Relaxed structures: Ta(110) on TiO2(110) (rutile structure)

The metal film is strained to fit the substrate, and the learned potential PET-MAD placed it. DFT then relaxed the substrate's upper half and the film's two nearest planes, with the rest of the film rigid.

The substrate's slab alone (48 O and 24 Ti atoms), relaxed in r2SCAN+rVV10:
72
Lattice="-6.4818 2.9518 0 -6.4818 -8.8555 0 0 0 28.6145" pbc="T T F"
O -9.721 -5.894 5.5
O -9.721 -2.942 5.5
O -3.239 -2.942 5.5
O -3.239 0.01 5.5
Ti -9.721 -7.364 6.58
O -7.681 -7.371 6.554
O -11.76 -4.42 6.556
Ti -9.721 -4.412 6.58
O -7.681 -4.42 6.554
O -5.279 -4.42 6.556
Ti -3.239 -4.412 6.58
O -7.681 -1.468 6.554
O -5.279 -1.468 6.556
Ti -3.239 -1.46 6.58
O -1.199 -1.468 6.554
O -5.279 1.484 6.556
Ti -6.48 -8.854 6.844
Ti -6.48 -5.902 6.844
Ti -6.48 -2.95 6.844
Ti -6.48 0.002 6.844
O -9.721 -5.902 8.021
O -9.721 -2.95 8.021
O -3.239 -2.95 8.021
O -3.239 0.001 8.021
O -6.481 -8.854 8.69
O -6.481 -5.902 8.69
O -6.481 -2.95 8.69
O -6.481 0.002 8.69
O -8.454 -7.38 9.963
Ti -6.482 -7.38 9.963
Ti -9.723 -5.904 9.963
O -10.991 -4.428 9.963
O -8.454 -4.428 9.963
Ti -6.482 -4.428 9.963
O -4.509 -4.428 9.963
Ti -9.723 -2.952 9.963
Ti -3.241 -2.952 9.963
O -8.454 -1.476 9.963
Ti -6.482 -1.476 9.963
O -4.509 -1.476 9.963
O -1.972 -1.476 9.963
Ti -3.241 0 9.963
Ti -6.482 1.476 9.963
O -4.509 1.476 9.963
O -6.482 -8.854 11.236
O -6.482 -5.902 11.236
O -6.482 -2.95 11.236
O -6.482 0.001 11.236
O -9.722 -5.909 11.905
O -9.722 -2.957 11.905
O -3.24 -2.957 11.905
O -3.24 -0.005 11.905
Ti -6.481 -8.852 13.083
Ti -6.481 -5.9 13.083
Ti -6.481 -2.948 13.083
Ti -6.481 0.004 13.083
Ti -9.722 -7.361 13.346
Ti -9.722 -4.409 13.346
Ti -3.24 -4.409 13.346
Ti -3.24 -1.457 13.346
O -7.682 -7.376 13.371
O -11.761 -4.425 13.37
O -7.682 -4.425 13.371
O -5.279 -4.425 13.37
O -7.682 -1.473 13.371
O -5.279 -1.473 13.37
O -1.2 -1.473 13.371
O -5.279 1.479 13.37
O -9.722 -5.897 14.428
O -9.722 -2.945 14.428
O -3.24 -2.945 14.428
O -3.24 0.007 14.428

The strained film alone (40 Ta atoms), relaxed in r2SCAN+rVV10:
40
Lattice="-6.4818 2.9518 0 -6.4818 -8.8555 0 0 0 28.6145" pbc="T T F"
Ta -9.52 -6.913 16.606
Ta -6.928 -5.732 16.606
Ta -11.465 -4.847 16.606
Ta -4.335 -4.551 16.606
Ta -8.872 -3.666 16.606
Ta -6.279 -2.485 16.606
Ta -3.687 -1.304 16.606
Ta -8.224 -0.419 16.606
Ta -1.094 -0.124 16.606
Ta -5.631 0.762 16.606
Ta -7.252 -7.356 18.837
Ta -4.659 -6.176 18.837
Ta -9.196 -5.29 18.837
Ta -6.603 -4.109 18.837
Ta -4.011 -2.929 18.837
Ta -8.548 -2.043 18.837
Ta -1.418 -1.748 18.837
Ta -5.955 -0.862 18.837
Ta -3.363 0.318 18.837
Ta -5.307 2.385 18.837
Ta -9.519 -6.914 21.141
Ta -6.926 -5.734 21.141
Ta -11.464 -4.848 21.141
Ta -4.334 -4.553 21.141
Ta -8.871 -3.667 21.141
Ta -6.278 -2.486 21.141
Ta -3.685 -1.306 21.141
Ta -8.223 -0.42 21.141
Ta -1.093 -0.125 21.141
Ta -5.63 0.761 21.141
Ta -7.25 -7.357 23.471
Ta -4.658 -6.176 23.471
Ta -9.195 -5.291 23.471
Ta -6.602 -4.11 23.471
Ta -4.01 -2.929 23.471
Ta -8.547 -2.044 23.471
Ta -1.417 -1.749 23.471
Ta -5.954 -0.863 23.471
Ta -3.361 0.318 23.471
Ta -5.306 2.384 23.471
